Relaxed surfaces of Bi5Fe7O18 (C2)

Miller indices refer to the conventional cell with roughly a = 16.2 Å, b = 12.2 Å, c = 11.8 Å, beta = 133.4°. A slab's termination, or an adsorbate's site, needn't be the most stable one. Unless it was free, the lattice is the bulk crystal's, which may come from another functional.

A (001) slab (20 Bi, 28 Fe and 72 O atoms, net moment 20 μB), relaxed in r2SCAN with the first 72 atoms held:
120
Lattice="10.1719 0 0 -2.6325 9.8253 0 0 0 32.9209" pbc="T T F"
Bi 1.711 6.465 11.614
Bi 8.134 1.47 11.653
O 0.063 1.811 11.818
O 3.831 6.813 11.811
O 5.941 9.191 11.864
O 1.956 4.372 12.034
O 0.645 9.078 12.257
O 5.136 1.97 12.54
O 7.116 4.285 12.503
O -1.205 6.779 12.55
Bi -1.495 8.902 12.62
Bi 5.031 4.092 12.802
Fe 4.765 8.087 12.898
Fe 0.86 3.127 12.996
O 3.589 9.423 13.425
O -0.491 4.232 13.603
O 7.972 1.808 13.813
O 1.468 6.506 13.773
Fe 6.053 1.313 14.334
Fe 7.975 3.817 14.334
Fe -0.435 6.113 14.334
O 5.529 7.238 14.299
Bi 1.572 8.729 14.334
O 1.74 2.34 14.369
O 6.035 3.295 14.855
O -0.549 8.053 14.896
O 7.934 5.572 15.065
O 4.353 1.032 15.243
Fe 6.517 6.591 15.672
Fe 2.758 1.822 15.771
Bi 9.002 1.045 15.867
Bi 2.533 5.811 16.048
O 6.926 0.597 16.129
O 0.408 5.541 16.118
O 8.649 3.109 16.165
O 2.149 7.924 16.411
O 7.436 7.972 16.634
O 3.52 3.243 16.804
O 1.769 0.59 16.857
O 5.453 5.481 16.85
Bi 5.667 3.364 17.016
Bi -0.65 8.277 17.054
Fe -0.405 4.237 17.264
Fe 3.328 9.178 17.274
O 4.502 7.858 17.844
O 0.971 3.174 17.9
O 9.245 0.985 18.065
O 2.684 5.596 18.164
O -1.233 5.094 18.63
O 5.173 0.179 18.675
Fe 0.965 1.327 18.652
Fe 2.713 3.605 18.652
Fe 4.633 6.108 18.652
Bi 6.494 8.533 18.652
O 4.644 4.092 19.141
O -1.508 9.237 19.24
O 2.747 1.811 19.405
O 6.358 6.433 19.461
Fe 4.13 0.757 20.041
Fe 7.937 5.641 20.031
Bi 8.096 1.566 20.251
Bi 1.715 6.396 20.289
O 0.044 1.913 20.447
O 2.155 4.291 20.501
O 3.816 6.737 20.455
O 5.709 9.298 20.671
O 7.03 4.178 20.894
O 0.697 9.21 21.14
O 5.18 1.879 21.187
O -1.283 6.896 21.176
Bi 4.89 4.002 21.257
Bi -1.388 9.017 21.438
Bi 8.665 1.291 7.442
Bi 2.204 6.435 7.42
O 6.745 0.68 7.712
O 0.424 5.584 7.846
O 8.507 3.225 8.028
O 2.032 8.242 8.319
Fe -0.312 4.205 8.829
Fe 3.513 9.21 8.879
O 1.091 2.901 9.148
O 3.105 5.626 9.208
O 4.936 7.991 9.239
O 9.309 0.628 9.381
Bi 3.299 3.358 9.354
Fe 6.58 8.547 10.127
Fe 0.929 1.281 10.173
Fe 4.749 6.273 10.185
O -0.927 4.838 10.408
O 5.685 0.167 10.454
O -1.737 9.103 10.52
O 2.836 1.582 10.581
O 4.815 4.315 10.619
O 6.632 6.648 10.645
Fe 4.275 0.688 11.422
Fe 7.993 5.596 11.411
Fe 1.046 3.096 21.509
Fe 4.7 7.974 21.635
O 7.837 1.655 22.396
O -0.218 4.224 22.361
O 1.432 6.675 22.408
O 3.369 9.04 22.448
O 1.94 1.881 22.469
O 5.742 6.913 22.605
Fe 5.92 1.186 22.849
Fe -0.448 6.136 22.772
Fe 1.547 8.631 22.835
O -0.285 8.046 23.579
Bi 8.415 3.303 23.701
O 4.283 0.508 23.764
O 8.211 5.521 23.815
O 6.191 2.818 23.939
Fe 2.744 1.627 24.081
Fe 6.583 6.532 24.158
O 3.347 3.293 24.627
O 7.178 8.127 24.893
O 1.575 0.714 25.186
O 5.55 5.454 25.238
Bi -1.104 8.531 25.504
Bi 5.086 3.531 25.641

A (20-1) slab (20 Bi, 28 Fe and 72 O atoms, net moment 20 μB), relaxed in r2SCAN with the first 60 atoms held:
120
Lattice="10.6271 0 0 -3.4107 10.0649 0 0 0 31.661" pbc="T T F"
Bi 9.351 1.006 12.269
Bi 2.333 5.973 12.337
O 0.646 7.325 12.548
Fe 2.932 1.684 12.645
O 7.496 2.128 12.599
O -1.173 4.193 12.642
O 6.545 4.775 12.686
Fe 6.532 6.723 12.692
O 2.529 9.663 12.719
O 4.743 2.325 12.848
O -0.439 9.839 12.797
O -2.396 7.612 12.865
Fe 6.141 1.137 13.818
O 1.717 2.339 13.82
Fe 7.98 3.702 13.818
Bi -0.878 6.17 13.818
O 5.289 7.398 13.816
Fe 1.044 8.85 13.818
O 7.715 0.194 14.789
O 0.976 5.195 14.771
O 2.457 7.763 14.839
O 4.748 0.452 14.918
Fe 0.679 3.3 14.945
O 6.645 2.738 15.038
O 9.457 2.687 14.95
O 7.972 5.256 14.994
Fe 4.278 8.339 14.992
O -0.272 7.983 15.088
Bi -2.094 9.147 15.3
Bi 4.987 4.135 15.367
Bi 8.298 1.526 16.325
Bi 1.518 6.581 16.361
O 10.025 0.164 16.559
O 3.283 5.412 16.616
Fe 4.282 0.853 16.66
O 1.332 3.241 16.681
Fe 7.74 5.845 16.739
O 4.795 7.975 16.732
O 2.536 0.068 16.769
O 4.215 2.781 16.826
O 7.777 7.762 16.77
O 5.973 5.154 16.997
O 5.447 0.126 17.841
Bi 0.968 1.35 17.853
Fe 2.749 3.835 17.853
O -1.629 5.2 17.865
Fe 4.588 6.398 17.853
Fe 6.26 8.732 17.853
O 2.964 7.311 18.709
O -0.749 2.423 18.937
O 1.281 4.885 18.88
O 4.855 9.857 18.936
O 2.641 2.302 19.025
Fe -0.567 4.329 19.046
O 6.014 7.101 18.974
Fe 3.052 9.207 18.967
O 4.072 4.846 19.09
O -3.062 9.548 19.147
Bi 5.745 3.55 19.345
Bi -1.218 8.349 19.382
Bi 5.056 3.752 7.382
Bi -2.324 9.27 7.372
O 3.35 4.516 8.199
O 10.319 0.304 8.404
O 5.054 8.269 8.494
O 2.387 0.233 8.608
O 6.201 5.086 8.579
O 5.027 2.224 8.721
O 1.12 2.998 8.799
O -2.616 7.805 8.787
Fe 3.898 0.96 9.434
Fe 7.503 6.125 9.444
Bi 4.343 6.48 9.397
Fe 0.775 1.413 9.627
Fe 6.167 9.019 9.702
Fe 2.481 3.762 9.802
O -1.725 5.247 10.056
O 1.551 9.771 10.083
O 2.684 1.939 10.725
O -0.618 2.27 10.717
O 6.234 7.005 10.737
Fe -0.571 4.157 10.893
O 1.228 4.825 10.901
O -2.96 9.855 10.934
O 4.851 9.867 10.86
O 3.935 4.562 10.97
O 3.072 7.409 10.973
Fe 3.019 9.297 11.008
Bi 5.757 3.384 11.293
Bi -1.263 8.59 11.253
Bi 2.277 6.057 20.342
Bi 9.222 1.022 20.432
Fe 2.888 1.676 20.741
O 7.58 2.37 20.747
Fe 6.464 6.733 20.712
O 0.465 7.226 20.709
O -0.443 9.814 20.671
O 4.602 2.53 20.883
O -0.683 4.586 20.898
O 6.552 4.836 20.879
O -2.323 7.304 20.862
O 2.727 9.331 20.883
O 1.528 2.42 21.627
O 5.179 7.508 21.704
Fe -1.074 6.301 21.939
Fe 0.703 8.815 22.012
Fe 7.815 3.889 22.084
Bi 5.848 1.319 22.196
Fe 0.37 3.625 22.217
Fe 3.887 8.563 22.287
O 9.523 2.613 22.809
O 4.197 0.253 23.027
O 8.446 5.328 22.963
O 2.397 7.725 23.056
O 7.915 0.054 23.167
O 1.084 5.027 23.166
O -0.325 7.583 23.218
O 6.958 2.881 23.599
Bi 8.494 1.692 24.326
Bi 1.164 6.688 24.342
